Relaxed structures: Fm-3m Rb2Se(111) on P63/mmc WSe2(0001)

1 cell of Rb2Se(111) on 3 of WSe2(0001), with [1-10] along [1-100]; the film is strained by +1.1% and +1.1% in the plane and −0.9% along its normal. The learned potential PET-MAD placed the film on the substrate, for up to three pairs of terminations. DFT then relaxed up to 6 Å on each side of the interface, with the rest of the substrate held and the rest of the film rigid, and the same atoms of each slab alone.

The interface (8 Rb, 28 Se and 12 W atoms), relaxed in r2SCAN+rVV10:
48
Lattice="0 5.7146 0 -4.949 -2.8573 0 0 0 56" pbc="T T F"
Se -4.942 0.946 6.887
Se -1.643 0.946 6.887
Se -3.293 3.803 6.887
W -4.945 -0.959 8.551
W -3.296 1.898 8.551
W -1.646 4.755 8.551
Se -4.945 0.945 10.211
Se -1.646 0.945 10.211
Se -3.295 3.802 10.211
Se -1.65 -0.952 13.527
Se -3.299 1.905 13.527
Se 0 1.905 13.527
W -3.299 -1.905 15.194
W -1.65 0.952 15.194
W 0 3.81 15.194
Se -1.65 -0.952 16.86
Se -3.299 1.905 16.86
Se 0 1.905 16.86
Se -3.299 -1.905 20.069
Se -1.65 0.952 20.069
Se 0 3.81 20.069
W -1.65 -0.952 21.735
W -3.299 1.905 21.735
W 0 1.905 21.735
Se -3.299 -1.905 23.402
Se -1.65 0.952 23.402
Se 0 3.81 23.402
Se -1.653 -0.946 26.684
Se -3.303 1.913 26.684
Se -0.005 1.911 26.684
W -3.303 -1.896 28.351
W -1.655 0.959 28.351
W -0.003 3.816 28.351
Se -1.649 -0.949 30.018
Se -3.302 1.917 30.018
Se -0.009 1.91 30.018
Rb -3.313 0.006 33.09
Se -1.664 2.862 34.126
Rb -0.015 0.004 35.248
Rb -1.664 2.86 37.571
Se -0.018 0.004 38.695
Rb -3.317 0 39.823
Rb -0.014 0.003 42.142
Se -3.317 0.004 43.266
Rb -1.667 2.857 44.394
Rb -3.317 0.008 46.698
Se -1.674 2.871 47.876
Rb -0.024 0.004 49.029

The strained slab of Fm-3m Rb2Se(111) alone (8 Rb and 4 Se atoms), relaxed in r2SCAN+rVV10:
12
Lattice="0 5.7146 0 -4.949 -2.8573 0 0 0 30.24" pbc="T T F"
Rb -3.325 0.004 7.077
Se -1.675 2.853 8.223
Rb -0.021 -0.003 9.402
Rb -1.666 2.855 11.705
Se -0.02 -0.001 12.829
Rb -3.319 -0.005 13.957
Rb -0.016 -0.002 16.276
Se -3.319 -0.001 17.4
Rb -1.669 2.852 18.527
Rb -3.32 0.003 20.832
Se -1.676 2.865 22.01
Rb -0.026 -0.001 23.163
